Relaxed structures from a DFT study of cyclo[CH(CH3)CH2CH2CH2CH2] adsorbed on Hf/N-terminated HfN(100)

They can include metastable forms and reference structures, such as a clean host or a free molecule. Learned potentials proposed many of the starting structures, and made any amorphous part.

A slab (C6H12Hf40N40), relaxed in rev-vdW-DF2 with the first 40 atoms held:
98
Lattice="10.1277 0 0 0 10.1277 0 0 0 25" pbc="T T F"
N 0.01 0 6
Hf 5.074 0 6
N 3.048 1.013 6
Hf 8.112 1.013 6
Hf 1.023 2.026 6
N 6.087 2.026 6
Hf 4.061 3.038 6
N 9.125 3.038 6
N 2.035 4.051 6
Hf 7.099 4.051 6
Hf 0.01 5.064 6
N 5.074 5.064 6
Hf 3.048 6.077 6
N 8.112 6.077 6
N 1.023 7.089 6
Hf 6.087 7.089 6
N 4.061 8.102 6
Hf 9.125 8.102 6
Hf 2.035 9.115 6
N 7.099 9.115 6
Hf 0.01 0 8.265
N 5.074 0 8.265
Hf 3.048 1.013 8.265
N 8.112 1.013 8.265
N 1.023 2.026 8.265
Hf 6.087 2.026 8.265
N 4.061 3.038 8.265
Hf 9.125 3.038 8.265
Hf 2.035 4.051 8.265
N 7.099 4.051 8.265
N 0.01 5.064 8.265
Hf 5.074 5.064 8.265
N 3.048 6.077 8.265
Hf 8.112 6.077 8.265
Hf 1.023 7.089 8.265
N 6.087 7.089 8.265
Hf 4.061 8.102 8.265
N 9.125 8.102 8.265
N 2.035 9.115 8.265
Hf 7.099 9.115 8.265
Hf 5.076 0 10.53
Hf 8.114 1.013 10.532
Hf 1.024 2.028 10.534
Hf 4.06 3.04 10.533
N 9.124 3.038 10.546
N 2.036 4.051 10.534
Hf 7.101 4.05 10.533
Hf 0.012 5.062 10.533
Hf 3.047 6.075 10.533
Hf 6.085 7.09 10.53
Hf 9.124 8.102 10.531
Hf 2.036 9.116 10.53
N 0.011 0 10.557
N 3.049 1.013 10.557
N 6.087 2.026 10.557
N 5.075 5.064 10.554
N 8.113 6.076 10.555
N 1.022 7.09 10.553
N 4.061 8.102 10.558
N 7.1 9.115 10.558
Hf 3.049 1.012 12.716
Hf 6.088 2.026 12.716
Hf 9.127 3.038 12.71
Hf 2.037 4.051 12.702
Hf 5.074 5.064 12.713
Hf 8.111 6.079 12.713
Hf 1.024 7.091 12.712
Hf 4.062 8.104 12.717
Hf 7.1 9.115 12.718
Hf 0.01 10.126 12.717
N 5.074 0 12.85
N 0.009 5.066 12.84
N 8.113 1.012 12.852
N 1.023 2.025 12.852
N 4.063 3.039 12.855
N 7.1 4.052 12.855
N 3.048 6.077 12.854
N 6.087 7.089 12.852
N 9.126 8.102 12.853
N 2.036 9.115 12.851
H 1.739 4.117 14.999
H 9.459 3.133 15.279
H 8.933 5.412 15.618
H 1.022 6.301 15.627
C 1.756 4.282 16.105
H 3.689 5.274 16.078
H 1.287 2.136 16.319
H 3.783 3.507 16.283
C 9.638 3.454 16.329
C 9.543 4.993 16.437
C 0.874 5.51 16.387
C 3.203 4.404 16.55
C 0.957 3.117 16.699
H 8.889 2.927 16.936
H 9.053 5.289 17.376
H 1.17 5.951 17.354
H 3.258 4.538 17.643
H 1.083 3.113 17.797

A slab (C6H12Hf40N40), relaxed in rev-vdW-DF2 with the first 40 atoms held:
98
Lattice="10.1277 0 0 0 10.1277 0 0 0 25" pbc="T T F"
N 0.01 0 6
Hf 5.074 0 6
N 3.048 1.013 6
Hf 8.112 1.013 6
Hf 1.023 2.026 6
N 6.087 2.026 6
Hf 4.061 3.038 6
N 9.125 3.038 6
N 2.035 4.051 6
Hf 7.099 4.051 6
Hf 0.01 5.064 6
N 5.074 5.064 6
Hf 3.048 6.077 6
N 8.112 6.077 6
N 1.023 7.089 6
Hf 6.087 7.089 6
N 4.061 8.102 6
Hf 9.125 8.102 6
Hf 2.035 9.115 6
N 7.099 9.115 6
Hf 0.01 0 8.265
N 5.074 0 8.265
Hf 3.048 1.013 8.265
N 8.112 1.013 8.265
N 1.023 2.026 8.265
Hf 6.087 2.026 8.265
N 4.061 3.038 8.265
Hf 9.125 3.038 8.265
Hf 2.035 4.051 8.265
N 7.099 4.051 8.265
N 0.01 5.064 8.265
Hf 5.074 5.064 8.265
N 3.048 6.077 8.265
Hf 8.112 6.077 8.265
Hf 1.023 7.089 8.265
N 6.087 7.089 8.265
Hf 4.061 8.102 8.265
N 9.125 8.102 8.265
N 2.035 9.115 8.265
Hf 7.099 9.115 8.265
Hf 5.074 0.004 10.528
Hf 8.111 1.01 10.528
Hf 1.026 2.03 10.534
Hf 4.059 3.041 10.534
N 2.037 4.05 10.544
Hf 7.101 4.049 10.527
Hf 0.017 5.068 10.537
Hf 3.04 6.076 10.536
N 1.022 7.091 10.538
Hf 6.087 7.092 10.526
Hf 9.13 8.099 10.535
Hf 2.032 9.11 10.536
N 0.01 0.002 10.556
N 3.047 1.011 10.558
N 6.086 2.027 10.558
N 9.126 3.039 10.555
N 5.073 5.067 10.556
N 8.113 6.074 10.555
N 4.061 8.102 10.556
N 7.101 9.114 10.559
Hf 0.009 0.001 12.713
Hf 3.05 1.013 12.716
Hf 6.087 2.025 12.718
Hf 9.119 3.037 12.712
Hf 2.034 4.054 12.717
Hf 5.081 5.063 12.711
Hf 8.107 6.077 12.712
Hf 1.023 7.088 12.72
Hf 4.069 8.105 12.712
Hf 7.099 9.115 12.718
N 5.075 0 12.849
N 8.113 1.014 12.848
N 7.099 4.051 12.848
N 0.006 5.061 12.842
N 3.057 6.077 12.832
N 6.088 7.09 12.847
N 1.021 2.025 12.855
N 4.062 3.039 12.854
N 9.123 8.103 12.853
N 2.038 9.119 12.853
H 1.934 6.969 14.925
H 2.759 4.62 15.231
H 0.142 6.804 15.223
H 1.028 4.076 15.26
C 1.133 6.917 15.7
C 1.872 4.444 15.873
H 1.65 9.021 16.027
H 2.141 3.636 16.57
C 1.498 5.729 16.605
C 1.234 8.171 16.59
H 3.544 6.37 16.834
H 0.239 8.479 16.943
H 0.634 5.523 17.266
C 2.628 6.33 17.452
C 2.144 7.754 17.783
H 2.98 8.451 17.933
H 2.862 5.733 18.346
H 1.563 7.745 18.717

A slab (C6H12Hf40N40), relaxed in rev-vdW-DF2 with the first 40 atoms held:
98
Lattice="10.1277 0 0 0 10.1277 0 0 0 25" pbc="T T F"
N 0.01 0 6
Hf 5.074 0 6
N 3.048 1.013 6
Hf 8.112 1.013 6
Hf 1.023 2.026 6
N 6.087 2.026 6
Hf 4.061 3.038 6
N 9.125 3.038 6
N 2.035 4.051 6
Hf 7.099 4.051 6
Hf 0.01 5.064 6
N 5.074 5.064 6
Hf 3.048 6.077 6
N 8.112 6.077 6
N 1.023 7.089 6
Hf 6.087 7.089 6
N 4.061 8.102 6
Hf 9.125 8.102 6
Hf 2.035 9.115 6
N 7.099 9.115 6
Hf 0.01 0 8.265
N 5.074 0 8.265
Hf 3.048 1.013 8.265
N 8.112 1.013 8.265
N 1.023 2.026 8.265
Hf 6.087 2.026 8.265
N 4.061 3.038 8.265
Hf 9.125 3.038 8.265
Hf 2.035 4.051 8.265
N 7.099 4.051 8.265
N 0.01 5.064 8.265
Hf 5.074 5.064 8.265
N 3.048 6.077 8.265
Hf 8.112 6.077 8.265
Hf 1.023 7.089 8.265
N 6.087 7.089 8.265
Hf 4.061 8.102 8.265
N 9.125 8.102 8.265
N 2.035 9.115 8.265
Hf 7.099 9.115 8.265
Hf 5.075 -0.001 10.529
Hf 8.114 1.014 10.533
Hf 1.021 2.027 10.532
Hf 4.06 3.04 10.532
N 9.125 3.038 10.54
N 2.036 4.051 10.546
Hf 7.101 4.05 10.533
Hf 0.01 5.062 10.535
Hf 3.047 6.077 10.532
Hf 6.085 7.089 10.53
Hf 9.125 8.101 10.531
Hf 2.036 9.115 10.531
N 0.011 -0.001 10.551
N 3.048 1.013 10.554
N 6.086 2.025 10.556
N 5.074 5.064 10.556
N 8.112 6.077 10.556
N 1.022 7.089 10.556
N 4.061 8.102 10.558
N 7.1 9.115 10.557
Hf 3.052 1.009 12.711
Hf 6.085 2.025 12.714
Hf 9.124 3.04 12.706
Hf 2.035 4.05 12.71
Hf 5.073 5.064 12.715
Hf 8.111 6.078 12.715
Hf 1.024 7.092 12.716
Hf 4.061 8.102 12.718
Hf 7.098 9.114 12.717
Hf 0.009 10.126 12.71
N 1.023 2.027 12.832
N 6.087 7.089 12.85
N 5.074 0 12.851
N 8.113 1.011 12.852
N 4.061 3.037 12.852
N 7.097 4.052 12.853
N 0.01 5.062 12.854
N 3.048 6.076 12.853
N 9.125 8.103 12.854
N 2.035 9.115 12.853
H 0.273 1.215 15.187
H 8.762 2.868 15.178
H 1.833 3.4 15.204
H 10.042 4.851 15.682
C 0.059 1.54 16.227
C 9.301 2.811 16.151
C 1.526 3.462 16.272
C 0.103 4.025 16.386
H 8.608 0.063 16.497
H 2.239 1.381 16.537
C 1.394 2.035 16.81
H 2.284 4.071 16.786
H 8.49 2.774 16.896
C 9.55 0.377 16.976
H 0.091 9.63 17.001
H 10.078 4.421 17.402
H 1.337 2.057 17.914
H 9.321 0.661 18.016

A slab (C6H12Hf40N40), relaxed in rev-vdW-DF2 with the first 40 atoms held:
98
Lattice="10.1277 0 0 0 10.1277 0 0 0 25" pbc="T T F"
N 0.01 0 6
Hf 5.074 0 6
N 3.048 1.013 6
Hf 8.112 1.013 6
Hf 1.023 2.026 6
N 6.087 2.026 6
Hf 4.061 3.038 6
N 9.125 3.038 6
N 2.035 4.051 6
Hf 7.099 4.051 6
Hf 0.01 5.064 6
N 5.074 5.064 6
Hf 3.048 6.077 6
N 8.112 6.077 6
N 1.023 7.089 6
Hf 6.087 7.089 6
N 4.061 8.102 6
Hf 9.125 8.102 6
Hf 2.035 9.115 6
N 7.099 9.115 6
Hf 0.01 0 8.265
N 5.074 0 8.265
Hf 3.048 1.013 8.265
N 8.112 1.013 8.265
N 1.023 2.026 8.265
Hf 6.087 2.026 8.265
N 4.061 3.038 8.265
Hf 9.125 3.038 8.265
Hf 2.035 4.051 8.265
N 7.099 4.051 8.265
N 0.01 5.064 8.265
Hf 5.074 5.064 8.265
N 3.048 6.077 8.265
Hf 8.112 6.077 8.265
Hf 1.023 7.089 8.265
N 6.087 7.089 8.265
Hf 4.061 8.102 8.265
N 9.125 8.102 8.265
N 2.035 9.115 8.265
Hf 7.099 9.115 8.265
Hf 5.065 0.001 10.537
N 3.047 1.015 10.537
Hf 8.111 1.015 10.527
Hf 1.028 2.023 10.536
Hf 4.057 3.033 10.536
Hf 7.099 4.055 10.528
Hf 0.009 5.061 10.528
Hf 3.05 6.08 10.534
Hf 6.085 7.093 10.533
N 4.061 8.101 10.546
Hf 9.125 8.1 10.527
Hf 2.042 9.121 10.536
N 6.086 2.026 10.556
N 9.125 3.037 10.559
N 2.035 4.053 10.554
N 5.072 5.063 10.558
N 8.111 6.078 10.558
N 1.024 7.091 10.556
N 7.098 9.118 10.556
N 0.01 10.126 10.555
Hf 0.001 0.001 12.711
Hf 3.049 1.014 12.722
Hf 6.093 2.028 12.713
Hf 9.123 3.039 12.718
Hf 2.034 4.053 12.712
Hf 5.075 5.065 12.716
Hf 8.111 6.077 12.718
Hf 1.016 7.087 12.712
Hf 4.06 8.107 12.715
Hf 7.103 9.116 12.713
N 5.078 0.002 12.843
N 8.112 1.014 12.847
N 7.099 4.052 12.848
N 0.009 5.065 12.85
N 9.123 8.103 12.848
N 2.029 9.109 12.835
N 1.02 2.028 12.851
N 4.063 3.044 12.851
N 3.046 6.077 12.855
N 6.086 7.091 12.854
H 2.376 0.392 14.928
H 3.888 1.386 15.166
H 4.792 8.772 15.299
H 3.079 8.195 15.372
C 3.038 0.891 15.673
H 1.267 2.141 15.97
C 3.92 8.608 15.962
C 2.187 1.871 16.511
C 3.501 9.91 16.637
H 2.729 2.809 16.701
H 4.212 7.841 16.694
H 1.482 9.253 17.037
H 4.355 0.17 17.226
C 2.289 9.789 17.571
C 1.879 1.118 17.834
H 0.826 1.214 18.136
H 2.508 9.226 18.491
H 2.487 1.53 18.654

A slab (C6H12Hf40N40), relaxed in rev-vdW-DF2 with the first 40 atoms held:
98
Lattice="10.1277 0 0 0 10.1277 0 0 0 25" pbc="T T F"
N 0.01 0 6
Hf 5.074 0 6
N 3.048 1.013 6
Hf 8.112 1.013 6
Hf 1.023 2.026 6
N 6.087 2.026 6
Hf 4.061 3.038 6
N 9.125 3.038 6
N 2.035 4.051 6
Hf 7.099 4.051 6
Hf 0.01 5.064 6
N 5.074 5.064 6
Hf 3.048 6.077 6
N 8.112 6.077 6
N 1.023 7.089 6
Hf 6.087 7.089 6
N 4.061 8.102 6
Hf 9.125 8.102 6
Hf 2.035 9.115 6
N 7.099 9.115 6
Hf 0.01 0 8.265
N 5.074 0 8.265
Hf 3.048 1.013 8.265
N 8.112 1.013 8.265
N 1.023 2.026 8.265
Hf 6.087 2.026 8.265
N 4.061 3.038 8.265
Hf 9.125 3.038 8.265
Hf 2.035 4.051 8.265
N 7.099 4.051 8.265
N 0.01 5.064 8.265
Hf 5.074 5.064 8.265
N 3.048 6.077 8.265
Hf 8.112 6.077 8.265
Hf 1.023 7.089 8.265
N 6.087 7.089 8.265
Hf 4.061 8.102 8.265
N 9.125 8.102 8.265
N 2.035 9.115 8.265
Hf 7.099 9.115 8.265
Hf 5.072 0 10.53
Hf 8.111 1.012 10.531
Hf 1.024 2.026 10.532
Hf 4.062 3.038 10.531
Hf 7.1 4.051 10.533
Hf 0.009 5.065 10.532
Hf 3.047 6.078 10.533
N 8.112 6.076 10.544
N 1.023 7.09 10.545
Hf 6.087 7.089 10.532
Hf 9.125 8.101 10.535
Hf 2.035 9.115 10.532
N 0.009 0 10.553
N 3.048 1.013 10.557
N 6.087 2.026 10.557
N 9.126 3.038 10.55
N 2.036 4.051 10.551
N 5.073 5.064 10.557
N 4.061 8.102 10.556
N 7.098 9.115 10.553
Hf 0.011 0.002 12.711
Hf 3.049 1.013 12.718
Hf 6.086 2.025 12.718
Hf 9.124 3.037 12.709
Hf 2.037 4.05 12.71
Hf 5.073 5.063 12.716
Hf 8.11 6.076 12.706
Hf 1.024 7.089 12.707
Hf 4.061 8.103 12.716
Hf 7.097 9.117 12.711
N 0.01 5.063 12.838
N 5.074 0 12.851
N 8.112 1.012 12.854
N 1.022 2.026 12.855
N 4.061 3.038 12.851
N 7.101 4.051 12.854
N 3.047 6.076 12.854
N 6.086 7.09 12.854
N 9.124 8.103 12.851
N 2.035 9.115 12.854
H 8.432 5.947 15.232
H 0.803 6.758 15.255
H 9.281 3.718 15.426
H 1.42 4.454 15.445
H 9.028 8.354 15.568
C 9.501 4.365 16.296
C 0.85 4.845 16.309
C 8.649 5.644 16.281
C 0.787 6.38 16.302
C 9.082 8.155 16.652
H 7.674 5.534 16.778
H 1.631 6.861 16.818
C 9.544 6.726 16.901
H 8.083 8.337 17.079
H 9.775 8.887 17.096
H 9.276 3.761 17.188
H 1.371 4.482 17.208
H 9.594 6.542 17.992
